Relaxed crystal structures

CaVO2 (C2/m), relaxed in r2SCAN+U:
{"group": "C2/m", "cell": {"a": 5.527, "b": 9.659, "c": 5.578, "beta": 109.27}, "sites": [["V", "2a", 0, 0, 0], ["Ca", "4g", 0, 0.3331, 0], ["V", "4h", 0, 0.1656, 0.5], ["Ca", "2d", 0, 0.5, 0.5], ["O", "4i", 0.2212, 0, 0.7424], ["O", "8j", 0.2616, 0.334, 0.7433]]}

AlV2O6 (P21), relaxed in r2SCAN+U:
{"group": "P2_1", "cell": {"a": 4.467, "b": 4.484, "c": 8.608, "beta": 90.53}, "sites": [["Al", "2a", 0.7651, 0, 0.7505], ["V", "2a", 0.7476, 0.0468, 0.0908], ["V", "2a", 0.7507, 0.9615, 0.4192], ["O", "2a", 0.0605, 0.294, 0.7602], ["O", "2a", 0.4571, 0.6933, 0.7586], ["O", "2a", 0.0462, 0.2948, 0.0843], ["O", "2a", 0.4343, 0.6758, 0.0784], ["O", "2a", 0.0473, 0.2916, 0.4118], ["O", "2a", 0.4457, 0.6909, 0.4102]]}
